Relaxed surfaces of MoPt (Pmma)

Miller indices refer to the conventional cell with roughly a = 4.5 Å, b = 2.7 Å, c = 5.0 Å. A slab's termination, or an adsorbate's site, needn't be the most stable one. Unless it was free, the lattice is the bulk crystal's, which may come from another functional.

A (001) slab with OH added as an adsorbate (HMo8OPt8), relaxed in RPBE with the first 8 atoms held:
18
Lattice="2.7625 4.5212 0 -2.7625 4.5212 0 0 0 22.9242" pbc="T T F"
Pt -1.381 3.391 6.19
Pt 1.381 3.391 6.19
Mo 0 1.13 6.865
Mo 0 5.651 6.865
Mo 0 3.391 8.528
Mo 0 7.912 8.528
Pt -1.381 5.651 9.383
Pt 1.381 5.651 9.383
Pt -1.382 3.395 11.031
Pt 1.381 3.388 11.063
Mo -0.012 1.126 11.885
Mo 0.011 5.647 11.885
Mo -0.072 3.395 13.551
Mo 0.071 7.916 13.551
Pt -1.381 5.778 14.214
Pt 1.381 5.521 14.267
O -1.384 3.224 15.272
H -1.397 3.816 16.05

A (001) slab with OH added as an adsorbate (HMo8OPt8), relaxed in RPBE with the first 8 atoms held:
18
Lattice="2.7625 4.5212 0 -2.7625 4.5212 0 0 0 22.9242" pbc="T T F"
Pt -1.381 3.391 6.19
Pt 1.381 3.391 6.19
Mo 0 1.13 6.865
Mo 0 5.651 6.865
Mo 0 3.391 8.528
Mo 0 7.912 8.528
Pt -1.381 5.651 9.383
Pt 1.381 5.651 9.383
Pt -1.381 3.391 11.025
Pt 1.381 3.391 11.048
Mo 0 1.13 11.886
Mo 0 5.652 11.886
Mo 0.029 3.391 13.555
Mo -0.029 7.912 13.554
Pt 1.381 5.596 14.261
Pt -1.381 5.707 14.261
O -1.38 3.391 15.224
H -1.38 3.391 16.195
